Relaxed crystal structures

TaNb3Te8 (P-6m2), relaxed in r2SCAN+rVV10:
{"group": "P-6m2", "cell": {"a": 3.703, "c": 27.785}, "sites": [["Ta", "1a", 0, 0, 0], ["Nb", "1d", "1/3", "2/3", 0.5], ["Nb", "2h", "1/3", "2/3", 0.2514], ["Te", "2g", 0, 0, 0.4345], ["Te", "2h", "1/3", "2/3", 0.0652], ["Te", "2i", "2/3", "1/3", 0.1855], ["Te", "2i", "2/3", "1/3", 0.3165]]}

EuO(NO3) (Aem2), relaxed in r2SCAN+rVV10:
{"group": "Aem2", "cell": {"a": 9.531, "b": 5.537, "c": 5.645}, "sites": [["Eu", "4c", 0.1247, 0.25, 0], ["N", "4c", 0.352, 0.25, 0.3714], ["O", "4a", 0, 0, 0.242], ["O", "4c", 0.4556, 0.25, 0.4894], ["O", "8d", 0.2914, 0.0551, 0.3008]]}

La2FeC (Immm), relaxed in r2SCAN+rVV10:
{"group": "Immm", "cell": {"a": 3.753, "b": 3.704, "c": 14.625}, "sites": [["La", "4i", 0, 0, 0.3771], ["Fe", "2a", 0, 0, 0], ["C", "2b", 0, 0.5, 0.5]]}

La2FeC (Immm), relaxed in r2SCAN:
{"group": "Immm", "cell": {"a": 3.765, "b": 3.723, "c": 14.776}, "sites": [["La", "4i", 0, 0, 0.3784], ["Fe", "2a", 0, 0, 0], ["C", "2b", 0, 0.5, 0.5]]}

NpSe2Br2 (P-1), relaxed in r2SCAN+rVV10:
{"group": "P-1", "cell": {"a": 7.057, "b": 7.589, "c": 7.373, "alpha": 65.94, "beta": 68.25, "gamma": 62.14}, "sites": [["Np", "2i", 0.1453, 0.2065, 0], ["Se", "2i", 0.0712, 0.5983, 0.6718], ["Se", "2i", 0.2465, 0.4638, 0.1325], ["Br", "2i", 0.1888, 0.9742, 0.7522], ["Br", "2i", 0.4111, 0.8337, 0.2527]]}

Mn2Ga2S5 (P-3m1), relaxed in r2SCAN+rVV10:
{"group": "P-3m1", "cell": {"a": 3.671, "c": 15.217}, "sites": [["Mn", "2d", "1/3", "2/3", 0.0985], ["Ga", "2d", "1/3", "2/3", 0.6698], ["S", "1a", 0, 0, 0], ["S", "2d", "1/3", "2/3", 0.3958], ["S", "2d", "1/3", "2/3", 0.8136]]}

CrSiSe3 (R-3), relaxed in r2SCAN+rVV10:
{"group": "R-3", "cell": {"a": 6.215, "c": 19.743}, "sites": [["Cr", "6c", 0, 0, 0.1663], ["Si", "6c", 0, 0, 0.4434], ["Se", "18f", 0.0014, 0.3588, 0.4171]]}

MnPSe3 (R-3), relaxed in r2SCAN+rVV10:
{"group": "R-3", "cell": {"a": 6.354, "c": 20.072}, "sites": [["Mn", "6c", 0, 0, 0.1675], ["P", "6c", 0, 0, 0.4446], ["Se", "18f", -0.0026, 0.3316, 0.4155]]}

MoTe2 (P63/mmc), no spin, relaxed in r2SCAN+rVV10:
{"group": "P6_3/mmc", "cell": {"a": 3.542, "c": 14.18}, "sites": [["Mo", "2c", "1/3", "2/3", 0.25], ["Te", "4f", "1/3", "2/3", 0.6235]]}
